Relaxed structures from a DFT study of gaseous MgH(NEtMe); name: (ethylmethylamido)hydridomagnesium

They can include metastable forms and fragments. An ion may have rearranged or come apart. Learned potentials proposed many of the starting structures.

The neutral form of MgH(NEtMe) (3 C, 9 H, 1 Mg and 1 N atoms, singlet), relaxed in ωB97X-D3(BJ):
14
pbc="F F F"
Mg 1.934 -0.501 -0.093
H 3.593 -0.672 0.234
C 0.133 0.928 1.515
C -0.722 0.4 0.366
N 0.091 -0.37 -0.55
C -0.675 -0.897 -1.655
H 0.592 0.096 2.085
H -0.445 1.52 2.239
H 0.938 1.591 1.14
H -1.552 -0.208 0.787
H -1.208 1.261 -0.144
H -1.153 -0.098 -2.261
H -0.034 -1.479 -2.339
H -1.492 -1.573 -1.323

The cation of MgH(NEtMe) (3 C, 9 H, 1 Mg and 1 N atoms, charge +1, doublet), relaxed in ωB97X-D3(BJ):
14
pbc="F F F"
Mg 2.017 0.065 -0.354
H 3.658 0.335 -0.387
C 0.172 1.15 1.314
C -0.75 0.271 0.478
N 0.017 -0.442 -0.522
C -0.715 -1.317 -1.396
H 0.923 0.55 1.866
H -0.381 1.705 2.085
H 0.673 1.922 0.698
H -1.291 -0.467 1.102
H -1.533 0.865 -0.031
H -1.49 -0.744 -1.938
H -0.05 -1.81 -2.116
H -1.248 -2.082 -0.799

The anion of MgH(NEtMe) (3 C, 9 H, 1 Mg and 1 N atoms, charge -1, doublet), relaxed in ωB97X-D3(BJ):
14
pbc="F F F"
Mg 0.476 -1.345 2.214
H 1.968 -0.652 2.912
C 0.107 1.607 -0.483
C 0.743 0.218 -0.298
N -0.065 -0.743 0.413
C -1.194 -1.186 -0.36
H 0.79 2.295 -1.016
H -0.133 2.047 0.499
H -0.83 1.551 -1.063
H 1.694 0.354 0.251
H 1.025 -0.163 -1.312
H -1.954 -0.396 -0.568
H -0.899 -1.593 -1.359
H -1.729 -1.994 0.171

The neutral form of Mg(NEtMe) (3 C, 8 H, 1 Mg and 1 N atoms, doublet), relaxed in ωB97X-D3(BJ):
13
pbc="F F F"
Mg -1.729 -1.241 -1.154
C -1.056 0.318 1.482
C 0.162 0.341 0.566
N -0.08 -0.364 -0.676
C 1.09 -0.328 -1.531
H -1.925 0.8 0.997
H -1.334 -0.72 1.745
H -0.871 0.854 2.426
H 0.444 1.4 0.373
H 1.026 -0.101 1.11
H 1.976 -0.804 -1.059
H 1.391 0.708 -1.799
H 0.907 -0.864 -2.48

The cation of Mg(NEtMe) (3 C, 8 H, 1 Mg and 1 N atoms, charge +1, singlet), relaxed in ωB97X-D3(BJ):
13
pbc="F F F"
Mg -1.723 -0.945 -0.515
C -1.094 0.254 1.386
C 0.191 0.353 0.555
N 0.004 -0.351 -0.709
C 1.147 -0.34 -1.6
H -1.958 0.752 0.873
H -1.334 -0.807 1.652
H -1.05 0.759 2.361
H 0.421 1.424 0.396
H 1.021 -0.079 1.145
H 2.028 -0.817 -1.134
H 1.428 0.69 -1.886
H 0.919 -0.892 -2.523

The anion of Mg(NEtMe) (3 C, 8 H, 1 Mg and 1 N atoms, charge -1, singlet), relaxed in ωB97X-D3(BJ):
13
pbc="F F F"
Mg 0.955 0.318 2.756
C 0.471 0.831 -1.299
C 0.855 -0.222 -0.242
N 0.115 -0.165 0.989
C -1.249 -0.589 0.833
H 0.593 1.845 -0.882
H 1.102 0.744 -2.204
H -0.58 0.723 -1.614
H 0.775 -1.23 -0.726
H 1.933 -0.088 -0.014
H -1.75 -0.634 1.82
H -1.341 -1.61 0.382
H -1.88 0.079 0.2
